Relaxed structures from a DFT study of Pb on Al's site in Al (Fm-3m)

They can include metastable forms and reference structures, such as a clean host or a free molecule. Learned potentials proposed many of the starting structures, and made any amorphous part.

A periodic cell (Al215Pb), relaxed in r2SCAN:
216
Lattice="0 11.9864 11.9864 11.9864 0 11.9864 11.9864 11.9864 0" pbc="T T T"
Pb 0 0 0
Al 2.085 2.085 0
Al 4.022 4.022 0
Al 5.993 5.993 0
Al 7.965 7.965 0
Al 9.902 9.902 0
Al 4.017 2.012 2.012
Al 2.012 4.017 2.012
Al 6 3.999 2.001
Al 3.999 6 2.001
Al 7.988 5.986 2.001
Al 5.986 7.988 2.001
Al 9.975 7.97 2.012
Al 7.97 9.975 2.012
Al 2.085 0 2.085
Al 0 2.085 2.085
Al 11.986 9.902 2.085
Al 9.902 11.986 2.085
Al 4.022 0 4.022
Al 2.012 2.012 4.017
Al 6 2.001 3.999
Al 0 4.022 4.022
Al 4.002 4.002 4.002
Al 2.001 6 3.999
Al 5.993 5.993 3.997
Al 9.986 5.986 3.999
Al 7.984 7.984 4.002
Al 11.986 7.965 4.022
Al 5.986 9.986 3.999
Al 9.975 9.975 4.017
Al 7.965 11.986 4.022
Al 11.986 11.986 3.989
Al 5.993 0 5.993
Al 3.999 2.001 6
Al 7.988 2.001 5.986
Al 2.001 3.999 6
Al 5.993 3.997 5.993
Al 9.986 3.999 5.986
Al 0 5.993 5.993
Al 3.997 5.993 5.993
Al 7.989 5.993 5.993
Al 11.986 5.993 5.993
Al 2.001 7.988 5.986
Al 5.993 7.989 5.993
Al 9.986 7.988 6
Al 13.987 7.988 6
Al 3.999 9.986 5.986
Al 7.988 9.986 6
Al 11.986 9.989 5.995
Al 15.985 9.986 6
Al 5.993 11.986 5.993
Al 9.989 11.986 5.995
Al 13.984 11.986 5.995
Al 7.988 13.987 6
Al 11.986 13.984 5.995
Al 9.986 15.985 6
Al 7.965 0 7.965
Al 5.986 2.001 7.988
Al 9.975 2.012 7.97
Al 7.984 4.002 7.984
Al 11.986 4.022 7.965
Al 2.001 5.986 7.988
Al 5.993 5.993 7.989
Al 9.986 6 7.988
Al 13.987 6 7.988
Al 0 7.965 7.965
Al 4.002 7.984 7.984
Al 7.992 7.992 7.992
Al 11.986 7.993 7.993
Al 15.981 7.992 7.992
Al 2.012 9.975 7.97
Al 6 9.986 7.988
Al 9.99 9.99 7.993
Al 13.983 9.99 7.993
Al 17.973 9.986 7.988
Al 4.022 11.986 7.965
Al 7.993 11.986 7.993
Al 11.986 11.986 7.991
Al 15.98 11.986 7.993
Al 6 13.987 7.988
Al 9.99 13.983 7.993
Al 13.983 13.983 7.993
Al 7.992 15.981 7.992
Al 11.986 15.98 7.993
Al 15.981 15.981 7.992
Al 9.986 17.973 7.988
Al 9.902 0 9.902
Al 11.986 2.085 9.902
Al 0 9.902 9.902
Al 2.085 11.986 9.902
Al 7.97 2.012 9.975
Al 5.986 3.999 9.986
Al 9.975 4.017 9.975
Al 3.999 5.986 9.986
Al 7.988 6 9.986
Al 11.986 5.995 9.989
Al 15.985 6 9.986
Al 2.012 7.97 9.975
Al 6 7.988 9.986
Al 9.99 7.993 9.99
Al 13.983 7.993 9.99
Al 17.973 7.988 9.986
Al 4.017 9.975 9.975
Al 7.993 9.99 9.99
Al 11.986 9.99 9.99
Al 15.98 9.99 9.99
Al 5.995 11.986 9.989
Al 9.99 11.986 9.99
Al 13.983 11.986 9.99
Al 17.978 11.986 9.989
Al 7.993 13.983 9.99
Al 11.986 13.983 9.99
Al 15.98 13.983 9.99
Al 6 15.985 9.986
Al 9.99 15.98 9.99
Al 13.983 15.98 9.99
Al 7.988 17.973 9.986
Al 11.986 17.978 9.989
Al 9.902 2.085 11.986
Al 7.965 4.022 11.986
Al 11.986 3.989 11.986
Al 5.993 5.993 11.986
Al 9.989 5.995 11.986
Al 13.984 5.995 11.986
Al 4.022 7.965 11.986
Al 7.993 7.993 11.986
Al 11.986 7.991 11.986
Al 15.98 7.993 11.986
Al 2.085 9.902 11.986
Al 5.995 9.989 11.986
Al 9.99 9.99 11.986
Al 13.983 9.99 11.986
Al 17.978 9.989 11.986
Al 3.989 11.986 11.986
Al 7.991 11.986 11.986
Al 11.986 11.986 11.986
Al 15.982 11.986 11.986
Al 19.983 11.986 11.986
Al 5.995 13.984 11.986
Al 9.99 13.983 11.986
Al 13.983 13.983 11.986
Al 17.978 13.984 11.986
Al 7.993 15.98 11.986
Al 11.986 15.982 11.986
Al 15.98 15.98 11.986
Al 9.989 17.978 11.986
Al 13.984 17.978 11.986
Al 11.986 19.983 11.986
Al 7.988 6 13.987
Al 11.986 5.995 13.984
Al 6 7.988 13.987
Al 9.99 7.993 13.983
Al 13.983 7.993 13.983
Al 7.993 9.99 13.983
Al 11.986 9.99 13.983
Al 15.98 9.99 13.983
Al 5.995 11.986 13.984
Al 9.99 11.986 13.983
Al 13.983 11.986 13.983
Al 17.978 11.986 13.984
Al 7.993 13.983 13.983
Al 11.986 13.983 13.983
Al 15.98 13.983 13.983
Al 19.956 13.998 13.998
Al 9.99 15.98 13.983
Al 13.983 15.98 13.983
Al 17.973 15.985 13.987
Al 21.961 16.003 13.998
Al 11.986 17.978 13.984
Al 15.985 17.973 13.987
Al 13.998 19.956 13.998
Al 16.003 21.961 13.998
Al 9.986 6 15.985
Al 7.992 7.992 15.981
Al 11.986 7.993 15.98
Al 15.981 7.992 15.981
Al 6 9.986 15.985
Al 9.99 9.99 15.98
Al 13.983 9.99 15.98
Al 7.993 11.986 15.98
Al 11.986 11.986 15.982
Al 15.98 11.986 15.98
Al 9.99 13.983 15.98
Al 13.983 13.983 15.98
Al 17.973 13.987 15.985
Al 21.961 13.998 16.003
Al 7.992 15.981 15.981
Al 11.986 15.98 15.98
Al 15.981 15.981 15.981
Al 19.971 15.988 15.988
Al 13.987 17.973 15.985
Al 17.98 17.98 15.984
Al 15.988 19.971 15.988
Al 13.998 21.961 16.003
Al 9.986 7.988 17.973
Al 7.988 9.986 17.973
Al 11.986 9.989 17.978
Al 9.989 11.986 17.978
Al 13.984 11.986 17.978
Al 11.986 13.984 17.978
Al 15.985 13.987 17.973
Al 13.987 15.985 17.973
Al 17.98 15.984 17.98
Al 15.984 17.98 17.98
Al 19.976 17.98 17.98
Al 17.98 19.976 17.98
Al 11.986 11.986 19.983
Al 13.998 13.998 19.956
Al 15.988 15.988 19.971
Al 17.98 17.98 19.976
Al 19.971 19.971 19.971
Al 21.961 21.961 19.956
Al 16.003 13.998 21.961
Al 13.998 16.003 21.961
Al 21.961 19.956 21.961
Al 19.956 21.961 21.961
